Relaxed point defects in BiNbO4 (Pnna)

Each is one defect in a periodic cell, named by the atoms that it adds and removes. Nearby atoms may have rearranged, and its site needn't be the most stable one. Unless it was free, the lattice is the bulk crystal's, which may come from another functional.

Ta in place of one Nb atom (Bi16Nb15O64Ta, charge +2), loosely relaxed in r2SCAN:
96
Lattice="11.4203 0 0 5.7101 0 -10.0313 0 11.728 0" pbc="T T T"
O 13.405 3.652 -9.968
O 6.515 8.113 -10.019
O 14.728 1.129 -9.608
O 9.068 1.174 -9.602
O 10.981 10.572 -9.604
O 16.692 10.551 -9.617
O 7.43 3.364 -9.404
Bi 12.845 0.015 -8.893
Bi 7.165 11.703 -8.918
Ta 9.474 2.932 -8.778
Nb 14.998 2.931 -8.78
Nb 10.567 8.794 -8.781
Nb 16.245 8.794 -8.778
Bi 12.85 5.85 -8.664
Bi 7.166 5.89 -8.636
O 7.433 2.503 -8.146
O 9.074 4.694 -7.962
O 14.734 4.736 -7.955
O 5.277 7.046 -7.928
O 10.988 7.024 -7.946
O 13.402 2.22 -7.596
O 4.788 2.3 -7.452
O 6.512 9.488 -7.529
O 9.376 9.467 -7.486
O 12.209 9.495 -7.512
O 15.072 9.517 -7.495
O 10.538 2.226 -7.434
O 11.896 4.678 -7.132
O 6.173 4.771 -7.099
O 8.14 7.013 -7.099
O 13.828 7.041 -7.136
Bi 10.029 5.866 -6.423
Bi 4.231 5.961 -6.405
Nb 7.717 8.794 -6.281
Nb 13.395 8.779 -6.257
Nb 12.271 2.915 -6.237
Nb 6.242 3.039 -6.202
Bi 4.245 11.691 -6.179
Bi 10.06 11.672 -6.131
O 6.363 1.104 -5.719
O 11.921 1.12 -5.434
O 8.186 10.523 -5.395
O 13.852 10.539 -5.395
O 7.815 3.522 -5.146
O 3.705 8.085 -5.078
O 4.937 3.599 -4.986
O 10.658 3.622 -5.039
O 13.503 3.57 -4.983
O 6.56 8.074 -4.967
O 9.394 8.059 -4.999
O 12.252 8.052 -4.953
O 5.297 10.574 -4.692
O 3.38 1.144 -4.565
O 9.103 1.12 -4.585
O 11.021 10.523 -4.598
Bi 7.153 0.024 -3.994
Nb 9.292 2.998 -3.924
Bi 12.842 11.634 -3.874
Nb 4.865 8.836 -3.791
Bi 7.132 5.961 -3.651
Nb 10.576 8.754 -3.737
Nb 3.58 2.864 -3.604
Bi 12.863 5.842 -3.531
O 9.092 4.719 -2.965
O 3.393 4.745 -2.95
O 5.317 7.073 -2.918
O 11.01 7.021 -2.826
O 6.541 9.55 -2.564
O 4.953 2.245 -2.496
O 7.796 2.291 -2.544
O 10.651 2.263 -2.545
O 3.686 9.524 -2.519
O 12.267 9.529 -2.549
O 2.108 2.339 -2.378
O 9.417 9.498 -2.438
O 6.207 4.741 -2.098
O 8.138 7.048 -2.123
O 2.471 7.066 -2.125
O 12.073 4.758 -1.812
Bi 4.347 5.915 -1.397
Nb 11.953 2.824 -1.323
Nb 6.564 2.948 -1.291
Bi 9.955 5.895 -1.344
Nb 7.686 8.814 -1.272
Nb 2.007 8.8 -1.247
Bi 9.941 11.625 -1.117
Bi 4.317 11.726 -1.103
O 0.463 1.093 -0.427
O 6.189 1.183 -0.404
O 8.124 10.544 -0.377
O 2.435 10.575 -0.417
O 4.832 3.628 -0.093
O 10.496 3.561 -0.082
O 3.665 8.116 -0.034
O 6.503 8.107 -0.005
O 9.363 8.062 -0.022

Ta in place of one Nb atom (Bi16Nb15O64Ta, charge -2), loosely relaxed in r2SCAN:
96
Lattice="11.4203 0 0 5.7101 0 -10.0313 0 11.728 0" pbc="T T T"
O 10.567 3.632 -10.029
O 12.296 8.137 -9.959
O 7.734 3.51 -9.935
O 13.437 3.615 -9.946
O 16.696 10.561 -9.664
O 9.045 1.134 -9.607
O 14.736 1.14 -9.605
O 11.001 10.574 -9.627
Bi 7.367 5.824 -9.027
Bi 12.869 0.003 -8.908
Bi 7.118 11.699 -8.903
Nb 15.129 2.928 -8.761
Nb 10.599 8.814 -8.79
Nb 16.266 8.774 -8.768
Ta 9.403 2.868 -8.745
Bi 12.848 5.853 -8.665
O 14.758 4.718 -7.951
O 10.92 6.959 -8.035
O 8.993 4.6 -7.873
O 5.185 7.122 -7.865
O 6.543 9.528 -7.639
O 15.027 9.524 -7.566
O 4.922 2.238 -7.498
O 7.813 2.18 -7.517
O 10.654 2.214 -7.517
O 13.494 2.231 -7.515
O 9.396 9.519 -7.526
O 12.201 9.467 -7.522
O 8.147 7.033 -7.271
O 11.885 4.703 -7.115
O 13.781 7.013 -7.11
O 6.156 4.68 -7.03
Bi 9.962 5.849 -6.449
Bi 4.337 5.856 -6.419
Nb 7.714 8.744 -6.371
Nb 6.584 2.985 -6.28
Nb 13.435 8.786 -6.266
Nb 12.28 2.933 -6.249
Bi 9.986 11.721 -6.152
Bi 4.299 0.044 -6.09
O 8.116 10.554 -5.494
O 6.162 1.161 -5.421
O 11.884 1.16 -5.414
O 13.816 10.577 -5.431
O 10.602 3.612 -5.066
O 3.667 8.113 -5.098
O 6.517 8.139 -5.078
O 9.362 8.086 -5.079
O 4.912 3.579 -4.965
O 13.472 3.622 -4.957
O 12.239 8.106 -4.965
O 7.764 3.612 -4.942
O 9.036 1.141 -4.606
O 3.312 1.164 -4.55
O 5.278 10.558 -4.621
O 10.962 10.552 -4.628
Bi 12.867 0.005 -3.894
Bi 7.137 11.678 -3.945
Nb 9.408 2.933 -3.76
Nb 4.843 8.741 -3.754
Nb 10.552 8.781 -3.8
Nb 3.713 2.972 -3.674
Bi 7.092 5.867 -3.614
Bi 12.889 5.852 -3.588
O 5.277 7.043 -3.003
O 9.075 4.711 -2.926
O 10.969 7.026 -2.912
O 3.283 4.683 -2.777
O 2.03 2.198 -2.513
O 7.813 2.206 -2.478
O 10.653 2.259 -2.507
O 6.509 9.48 -2.53
O 9.354 9.491 -2.523
O 12.18 9.524 -2.52
O 3.632 9.567 -2.529
O 4.884 2.188 -2.41
O 6.245 4.601 -2.166
O 2.464 7.117 -2.192
O 8.095 7.003 -2.084
O 11.945 4.766 -1.98
Bi 10.001 5.874 -1.367
Nb 6.57 2.948 -1.257
Nb 1.999 8.844 -1.294
Nb 7.722 8.792 -1.27
Nb 0.833 2.901 -1.245
Bi 4.32 0.014 -1.13
Bi 9.983 11.715 -1.125
Bi 4.065 5.894 -1.017
O 0.441 1.137 -0.412
O 6.176 1.138 -0.391
O 2.409 10.577 -0.405
O 8.129 10.57 -0.417
O 10.569 3.573 -0.065
O 9.423 8.095 -0.094
O 3.728 8.182 -0.099
O 0.86 8.043 -0.003

Ta in place of one Nb atom (Bi16Nb15O64Ta, charge +1, atomic moments summing to 0.9 μB), loosely relaxed in r2SCAN:
96
Lattice="11.4203 0 0 5.7101 0 -10.0313 0 11.728 0" pbc="T T T"
O 13.402 3.658 -9.978
O 6.515 8.115 -10.014
O 14.722 1.125 -9.615
O 9.072 1.173 -9.604
O 10.981 10.575 -9.597
O 16.684 10.553 -9.614
O 7.448 3.363 -9.407
Bi 12.855 0.014 -8.882
Bi 7.159 11.711 -8.924
Ta 9.477 2.932 -8.781
Nb 14.981 2.93 -8.777
Nb 10.567 8.795 -8.782
Nb 16.244 8.794 -8.779
Bi 12.859 5.852 -8.675
Bi 7.159 5.883 -8.631
O 7.445 2.504 -8.147
O 9.075 4.694 -7.961
O 10.987 7.022 -7.954
O 14.725 4.739 -7.947
O 5.268 7.043 -7.93
O 13.41 2.204 -7.577
O 4.789 2.296 -7.452
O 6.513 9.483 -7.534
O 9.375 9.461 -7.486
O 12.207 9.488 -7.509
O 15.067 9.508 -7.496
O 10.538 2.224 -7.434
O 11.898 4.682 -7.151
O 6.168 4.779 -7.093
O 8.139 7.006 -7.098
O 13.824 7.04 -7.131
Bi 4.233 5.949 -6.401
Bi 10.034 5.855 -6.423
Nb 7.715 8.789 -6.282
Nb 13.398 8.782 -6.251
Nb 12.261 2.932 -6.226
Nb 6.246 3.033 -6.204
Bi 4.243 11.72 -6.175
Bi 10.06 11.672 -6.129
O 6.354 1.087 -5.722
O 11.912 1.12 -5.434
O 8.179 10.513 -5.393
O 13.842 10.542 -5.395
O 7.832 3.5 -5.147
O 3.7 8.085 -5.075
O 4.956 3.605 -4.958
O 10.692 3.647 -5.031
O 13.517 3.577 -4.989
O 6.554 8.073 -4.973
O 9.394 8.056 -5.002
O 12.25 8.053 -4.95
O 5.29 10.571 -4.695
O 3.372 1.127 -4.551
O 9.094 1.099 -4.587
O 11.021 10.522 -4.598
Bi 7.147 0.028 -3.999
Nb 9.306 2.98 -3.917
Bi 12.849 11.665 -3.875
Nb 4.865 8.836 -3.791
Bi 7.141 5.934 -3.655
Nb 10.575 8.756 -3.738
Nb 3.593 2.884 -3.607
Bi 12.856 5.837 -3.527
O 9.086 4.735 -2.979
O 3.385 4.773 -2.951
O 5.318 7.075 -2.921
O 11.002 7.027 -2.823
O 10.667 2.248 -2.57
O 6.537 9.551 -2.566
O 4.978 2.204 -2.491
O 7.814 2.283 -2.533
O 3.684 9.524 -2.518
O 12.258 9.53 -2.543
O 2.125 2.368 -2.37
O 9.409 9.499 -2.446
O 6.2 4.737 -2.104
O 8.128 7.046 -2.125
O 2.463 7.076 -2.126
O 12.055 4.775 -1.812
Bi 4.346 5.918 -1.402
Bi 9.952 5.872 -1.35
Nb 11.958 2.831 -1.319
Nb 6.554 2.932 -1.304
Nb 7.688 8.813 -1.278
Nb 2.002 8.806 -1.247
Bi 4.325 0.01 -1.107
Bi 9.946 11.64 -1.121
O 0.459 1.083 -0.433
O 6.191 1.179 -0.382
O 8.12 10.545 -0.383
O 2.433 10.581 -0.42
O 4.829 3.638 -0.096
O 10.499 3.561 -0.068
O 3.663 8.122 -0.035
O 6.501 8.112 -0.009
O 9.358 8.071 -0.024

Ta in place of one Nb atom (Bi32Nb31O128Ta), loosely relaxed in r2SCAN:
192
Lattice="11.4203 0 10.0313 -11.4203 0 10.0313 0 -11.728 10.0313" pbc="T T T"
Bi -1.432 0 3.897
O -3.309 -1.157 4.61
O 2.402 -1.158 4.605
O -2.049 -3.627 4.989
O 0.806 -3.622 5.045
O -0.455 -1.154 5.427
Bi 1.429 -0.001 6.132
Nb -0.863 -2.931 6.268
Bi 1.429 -5.861 6.403
O -0.452 -4.704 7.116
O -4.905 -2.234 7.496
O 0.806 -2.234 7.497
O -2.049 -2.239 7.552
O 3.659 -2.238 7.553
O 0.456 -7.022 7.936
O -3.311 -4.708 7.932
O 2.399 -4.708 7.937
Bi -1.432 -5.863 8.639
Nb 0.861 -8.797 8.773
Nb -3.72 -2.932 8.775
Nb 1.993 -2.932 8.775
Bi 4.282 0 8.912
Bi 9.991 -0.001 8.91
O 0.455 -10.571 9.616
O -9.018 -1.156 9.624
O -3.306 -1.162 9.623
O 2.402 -1.159 9.623
O 8.113 -1.157 9.622
O -0.802 -8.103 10.001
O -7.76 -3.629 10.004
O -2.049 -3.631 10.004
O 3.659 -3.629 10.007
O 2.063 -8.122 10.063
O -4.904 -3.625 10.06
O 0.807 -3.626 10.062
O 6.516 -3.621 10.061
O -6.165 -1.158 10.443
O -0.455 -1.157 10.442
O 5.255 -1.155 10.443
Bi -9.992 -0.004 11.148
Bi -4.284 0 11.148
Bi 7.137 0.001 11.149
Nb -1.992 -8.795 11.284
Ta 3.69 -8.794 11.284
Nb -6.574 -2.932 11.284
Nb -0.865 -2.931 11.283
Nb 4.847 -2.931 11.284
Bi -4.284 -5.862 11.418
Bi 1.426 -5.857 11.417
Bi 7.138 -5.861 11.418
O -2.4 -7.02 12.125
O 3.319 -7.025 12.109
O -6.162 -4.704 12.13
O -0.449 -4.705 12.13
O 5.259 -4.701 12.132
O -3.659 -9.488 12.507
O 2.063 -9.466 12.498
O -10.614 -2.232 12.511
O -4.904 -2.236 12.511
O 0.806 -2.236 12.511
O 6.516 -2.231 12.512
O -0.802 -9.493 12.561
O 4.889 -9.475 12.557
O -7.761 -2.239 12.567
O -2.049 -2.24 12.568
O 3.659 -2.239 12.568
O 9.37 -2.236 12.569
O -5.259 -7.023 12.943
O 0.451 -7.023 12.944
O 6.163 -7.017 12.945
O 2.4 -4.71 12.948
O 8.112 -4.704 12.95
O -9.02 -4.706 12.95
O -3.309 -4.708 12.95
Bi -7.137 -5.863 13.657
Bi -1.431 -5.863 13.658
Bi 4.284 -5.87 13.65
Nb -4.847 -8.794 13.791
Nb 0.86 -8.791 13.793
Nb 6.561 -8.797 13.778
Nb -9.428 -2.93 13.792
Nb -3.72 -2.932 13.792
Nb 1.992 -2.931 13.792
Nb 7.701 -2.93 13.792
Bi 4.285 -11.721 13.92
Bi -1.43 0 13.926
Bi 4.282 0 13.927
O -5.257 -10.57 14.632
O 0.459 -10.57 14.626
O 6.161 -10.573 14.626
O -3.307 -1.161 14.638
O 2.403 -1.16 14.637
O -6.517 -8.102 15.01
O -0.807 -8.106 15.016
O 4.901 -8.1 15.018
O -7.76 -3.629 15.02
O -2.049 -3.63 15.02
O 3.66 -3.63 15.019
O -3.662 -8.096 15.07
O 2.047 -8.097 15.068
O 7.749 -8.106 15.067
O -4.905 -3.624 15.077
O 0.806 -3.624 15.076
O 6.516 -3.623 15.076
O -2.405 -10.566 15.455
O 3.305 -10.565 15.45
O -6.168 -1.156 15.455
O -0.455 -1.157 15.457
O 5.255 -1.156 15.459
Bi -4.287 -11.722 16.168
Bi -4.288 0.001 16.159
Bi 1.426 -0.001 16.16
Nb -7.699 -8.795 16.297
Nb -1.999 -8.794 16.305
Nb 3.721 -8.796 16.302
Nb 9.422 -8.796 16.295
Nb -6.575 -2.931 16.3
Nb -0.865 -2.931 16.3
Nb 4.845 -2.932 16.299
Bi -4.289 -5.863 16.439
Bi 1.426 -5.86 16.439
Bi 7.134 -5.866 16.431
O -8.113 -7.021 17.141
O -2.403 -7.016 17.14
O 3.305 -7.02 17.142
O 9.018 -7.021 17.138
O -6.165 -4.702 17.15
O -0.452 -4.702 17.148
O 5.257 -4.704 17.145
O -9.374 -9.488 17.524
O -3.67 -9.48 17.527
O 2.046 -9.487 17.521
O 7.758 -9.489 17.523
O -4.905 -2.232 17.527
O 0.806 -2.232 17.527
O -6.518 -9.497 17.574
O -0.809 -9.493 17.58
O 4.903 -9.495 17.582
O 10.613 -9.49 17.578
O -2.05 -2.237 17.583
O 3.66 -2.237 17.584
O -5.263 -7.021 17.966
O 0.449 -7.023 17.96
O 6.16 -7.023 17.961
O -3.31 -4.705 17.966
O 2.4 -4.705 17.967
Bi -7.136 -5.87 18.675
Bi -1.43 -5.863 18.674
Bi 4.282 -5.863 18.672
Nb -4.859 -8.792 18.82
Nb 0.861 -8.794 18.808
Nb 6.573 -8.795 18.807
Nb -3.72 -2.93 18.806
Nb 1.992 -2.93 18.807
Bi -7.137 -11.722 18.949
Bi -1.431 -11.727 18.943
O -5.253 -10.578 19.646
O 0.452 -10.57 19.648
O 6.164 -10.57 19.65
O -6.531 -8.124 20.035
O -0.808 -8.103 20.031
O 4.903 -8.103 20.031
O -2.049 -3.626 20.035
O -3.664 -8.096 20.09
O 2.047 -8.098 20.087
O 7.761 -8.098 20.086
O 0.806 -3.621 20.092
O -8.105 -10.562 20.484
O -2.405 -10.568 20.469
O 3.305 -10.567 20.468
O 9.019 -10.567 20.468
O -0.454 -1.155 20.474
Bi 1.426 -11.726 21.179
Nb -1.995 -8.795 21.316
Nb 3.717 -8.795 21.315
Nb -0.865 -2.931 21.316
Bi 1.426 -5.862 21.45
O -2.402 -7.019 22.156
O 3.308 -7.02 22.157
O -0.452 -4.702 22.162
O -3.663 -9.49 22.535
O 2.048 -9.488 22.538
O -0.808 -9.494 22.595
O 4.904 -9.494 22.594
O 0.45 -7.023 22.976
Bi -1.43 -5.864 23.687
Nb 0.861 -8.795 23.821
O 0.451 -10.571 24.664
O -0.81 -8.104 25.045
O 2.046 -8.099 25.104
O -2.405 -10.571 25.485
O 3.303 -10.567 25.481
